Relaxed structures from a DFT study of CO2 adsorbed on N-terminated ε-TaN(10-11)

They can include metastable forms and reference structures, such as a clean host or a free molecule. Learned potentials proposed many of the starting structures, and made any amorphous part.

A slab (CN48O2Ta48), relaxed in rev-vdW-DF2 with the first 56 atoms held:
99
Lattice="10.7408 0 0 0 10.4199 0 0 0 22.5" pbc="T T F"
N 3.712 1.023 6
N 9.083 3.628 6
N 3.712 6.233 6
N 9.083 8.838 6
Ta 5.541 0 6.553
Ta 0.17 2.605 6.553
Ta 5.541 5.21 6.553
Ta 0.17 7.815 6.553
Ta 2.224 0 6.961
N 7.594 0.559 6.961
Ta 7.594 2.605 6.961
N 2.224 3.164 6.961
Ta 2.224 5.21 6.961
N 7.594 5.769 6.961
Ta 7.594 7.815 6.961
N 2.224 8.374 6.961
Ta 9.648 0 7.369
Ta 4.277 2.605 7.369
Ta 9.648 5.21 7.369
Ta 4.277 7.815 7.369
N 0.735 1.023 7.922
N 6.106 3.628 7.922
N 0.735 6.233 7.922
N 6.106 8.838 7.922
N 5.292 1.023 8.447
N 10.662 3.628 8.447
N 5.292 6.233 8.447
N 10.662 8.838 8.447
Ta 7.12 0 9
Ta 1.75 2.605 9
Ta 7.12 5.21 9
Ta 1.75 7.815 9
Ta 3.803 0 9.408
N 9.174 0.559 9.408
Ta 9.174 2.605 9.408
N 3.803 3.164 9.408
Ta 3.803 5.21 9.408
N 9.174 5.769 9.408
Ta 9.174 7.815 9.408
N 3.803 8.374 9.408
Ta 0.486 0 9.816
Ta 5.857 2.605 9.816
Ta 0.486 5.21 9.816
Ta 5.857 7.815 9.816
N 2.315 1.023 10.369
N 7.685 3.628 10.369
N 2.315 6.233 10.369
N 7.685 8.838 10.369
N 6.872 1.023 10.894
N 1.501 3.628 10.894
N 6.872 6.233 10.894
N 1.501 8.838 10.894
Ta 8.7 0 11.447
Ta 3.33 2.605 11.447
Ta 8.7 5.21 11.447
Ta 3.33 7.815 11.447
Ta 10.736 2.598 11.82
Ta 5.394 10.394 11.838
N 0.013 0.555 11.853
N 5.375 3.163 11.856
Ta 5.386 5.206 11.863
N 0.013 5.763 11.858
Ta 0.025 7.803 11.854
N 5.376 8.355 11.856
Ta 7.433 2.61 12.266
Ta 2.063 5.216 12.267
Ta 7.436 7.807 12.259
Ta 2.08 10.411 12.272
N 3.933 1.012 12.813
N 9.275 3.628 12.789
N 3.889 6.232 12.816
N 9.272 8.834 12.794
N 8.419 1.007 13.327
N 3.034 3.619 13.34
N 8.426 6.217 13.317
N 3.072 8.846 13.408
Ta 10.334 0.029 13.926
Ta 4.997 2.59 13.92
Ta 10.352 5.224 13.937
Ta 4.971 7.786 13.94
Ta 6.899 10.358 14.223
N 1.583 0.586 14.271
Ta 1.48 2.593 14.293
N 7.009 3.228 14.313
Ta 6.887 5.23 14.257
N 1.633 5.801 14.322
Ta 1.494 7.826 14.268
N 6.996 8.333 14.324
Ta 9.1 2.648 14.602
Ta 3.657 5.194 14.645
Ta 9.096 7.84 14.595
Ta 3.672 0.156 14.723
N 5.507 0.949 15.072
N 5.361 6.137 15.15
N 10.739 8.794 15.149
N 10.716 3.596 15.176
C 3.177 2.369 15.678
O 4.178 3.422 15.762
O 3.308 1.339 16.472

A slab (CN48O2Ta48), relaxed in rev-vdW-DF2 with the first 56 atoms held:
99
Lattice="10.7408 0 0 0 10.4199 0 0 0 22.5" pbc="T T F"
N 3.712 1.023 6
N 9.083 3.628 6
N 3.712 6.233 6
N 9.083 8.838 6
Ta 5.541 0 6.553
Ta 0.17 2.605 6.553
Ta 5.541 5.21 6.553
Ta 0.17 7.815 6.553
Ta 2.224 0 6.961
N 7.594 0.559 6.961
Ta 7.594 2.605 6.961
N 2.224 3.164 6.961
Ta 2.224 5.21 6.961
N 7.594 5.769 6.961
Ta 7.594 7.815 6.961
N 2.224 8.374 6.961
Ta 9.648 0 7.369
Ta 4.277 2.605 7.369
Ta 9.648 5.21 7.369
Ta 4.277 7.815 7.369
N 0.735 1.023 7.922
N 6.106 3.628 7.922
N 0.735 6.233 7.922
N 6.106 8.838 7.922
N 5.292 1.023 8.447
N 10.662 3.628 8.447
N 5.292 6.233 8.447
N 10.662 8.838 8.447
Ta 7.12 0 9
Ta 1.75 2.605 9
Ta 7.12 5.21 9
Ta 1.75 7.815 9
Ta 3.803 0 9.408
N 9.174 0.559 9.408
Ta 9.174 2.605 9.408
N 3.803 3.164 9.408
Ta 3.803 5.21 9.408
N 9.174 5.769 9.408
Ta 9.174 7.815 9.408
N 3.803 8.374 9.408
Ta 0.486 0 9.816
Ta 5.857 2.605 9.816
Ta 0.486 5.21 9.816
Ta 5.857 7.815 9.816
N 2.315 1.023 10.369
N 7.685 3.628 10.369
N 2.315 6.233 10.369
N 7.685 8.838 10.369
N 6.872 1.023 10.894
N 1.501 3.628 10.894
N 6.872 6.233 10.894
N 1.501 8.838 10.894
Ta 8.7 0 11.447
Ta 3.33 2.605 11.447
Ta 8.7 5.21 11.447
Ta 3.33 7.815 11.447
Ta 0.013 2.602 11.845
N 5.385 3.168 11.842
Ta 0.019 7.811 11.85
Ta 5.396 10.392 11.84
N 0.017 0.56 11.857
Ta 5.378 5.206 11.863
N 0.014 5.767 11.859
N 5.374 8.353 11.861
Ta 2.08 -0.001 12.279
Ta 7.437 2.608 12.259
Ta 2.065 5.217 12.266
Ta 7.432 7.801 12.261
N 3.932 0.999 12.812
N 9.272 3.632 12.791
N 3.875 6.239 12.822
N 9.268 8.839 12.797
N 8.427 1.008 13.32
N 3.051 3.601 13.303
N 8.414 6.208 13.326
N 3.063 8.843 13.416
Ta 10.344 0.045 13.93
Ta 4.985 2.581 13.935
Ta 10.343 5.239 13.945
Ta 4.963 7.785 13.944
Ta 6.915 10.351 14.217
N 1.605 0.646 14.287
Ta 1.484 2.649 14.326
N 7.006 3.214 14.306
Ta 6.856 5.215 14.266
N 1.606 5.822 14.291
Ta 1.474 7.828 14.258
N 6.988 8.328 14.326
Ta 9.092 2.652 14.599
Ta 9.094 7.845 14.592
Ta 3.684 0.137 14.718
Ta 3.669 5.144 14.66
N 5.506 0.916 15.063
N 10.731 8.811 15.149
N 10.668 3.628 15.18
N 5.327 6.126 15.17
C 3.592 2.524 15.692
O 2.712 3.607 15.883
O 3.361 1.48 16.441

A slab (CN48O2Ta48), relaxed in rev-vdW-DF2 with the first 56 atoms held:
99
Lattice="10.7408 0 0 0 10.4199 0 0 0 22.5" pbc="T T F"
N 3.712 1.023 6
N 9.083 3.628 6
N 3.712 6.233 6
N 9.083 8.838 6
Ta 5.541 0 6.553
Ta 0.17 2.605 6.553
Ta 5.541 5.21 6.553
Ta 0.17 7.815 6.553
Ta 2.224 0 6.961
N 7.594 0.559 6.961
Ta 7.594 2.605 6.961
N 2.224 3.164 6.961
Ta 2.224 5.21 6.961
N 7.594 5.769 6.961
Ta 7.594 7.815 6.961
N 2.224 8.374 6.961
Ta 9.648 0 7.369
Ta 4.277 2.605 7.369
Ta 9.648 5.21 7.369
Ta 4.277 7.815 7.369
N 0.735 1.023 7.922
N 6.106 3.628 7.922
N 0.735 6.233 7.922
N 6.106 8.838 7.922
N 5.292 1.023 8.447
N 10.662 3.628 8.447
N 5.292 6.233 8.447
N 10.662 8.838 8.447
Ta 7.12 0 9
Ta 1.75 2.605 9
Ta 7.12 5.21 9
Ta 1.75 7.815 9
Ta 3.803 0 9.408
N 9.174 0.559 9.408
Ta 9.174 2.605 9.408
N 3.803 3.164 9.408
Ta 3.803 5.21 9.408
N 9.174 5.769 9.408
Ta 9.174 7.815 9.408
N 3.803 8.374 9.408
Ta 0.486 0 9.816
Ta 5.857 2.605 9.816
Ta 0.486 5.21 9.816
Ta 5.857 7.815 9.816
N 2.315 1.023 10.369
N 7.685 3.628 10.369
N 2.315 6.233 10.369
N 7.685 8.838 10.369
N 6.872 1.023 10.894
N 1.501 3.628 10.894
N 6.872 6.233 10.894
N 1.501 8.838 10.894
Ta 8.7 0 11.447
Ta 3.33 2.605 11.447
Ta 8.7 5.21 11.447
Ta 3.33 7.815 11.447
Ta 0.019 2.601 11.85
Ta 5.396 5.182 11.84
Ta 0.012 7.812 11.845
N 5.385 8.378 11.843
N 0.014 0.557 11.859
N 5.374 3.143 11.861
N 0.017 5.77 11.857
Ta 5.378 10.416 11.863
Ta 2.064 0.007 12.266
Ta 7.432 2.591 12.261
Ta 2.08 5.209 12.279
Ta 7.437 7.818 12.259
N 3.875 1.029 12.821
N 9.268 3.629 12.797
N 3.932 6.209 12.813
N 9.272 8.842 12.791
N 8.414 0.999 13.326
N 8.427 6.218 13.32
N 3.051 8.811 13.304
N 3.063 3.633 13.417
Ta 10.343 0.029 13.945
Ta 4.963 2.575 13.944
Ta 10.344 5.255 13.931
Ta 4.985 7.791 13.935
Ta 6.915 5.14 14.217
Ta 6.856 0.005 14.266
N 1.606 0.612 14.291
Ta 1.474 2.618 14.258
N 6.988 3.117 14.326
N 1.605 5.856 14.287
Ta 1.483 7.86 14.327
N 7.007 8.425 14.306
Ta 9.093 2.635 14.592
Ta 9.093 7.862 14.599
Ta 3.684 5.347 14.718
Ta 3.669 10.355 14.66
N 10.731 3.601 15.149
N 5.507 6.126 15.062
N 5.326 0.917 15.171
N 10.668 8.839 15.18
C 3.593 7.734 15.692
O 2.712 8.816 15.883
O 3.361 6.69 16.442
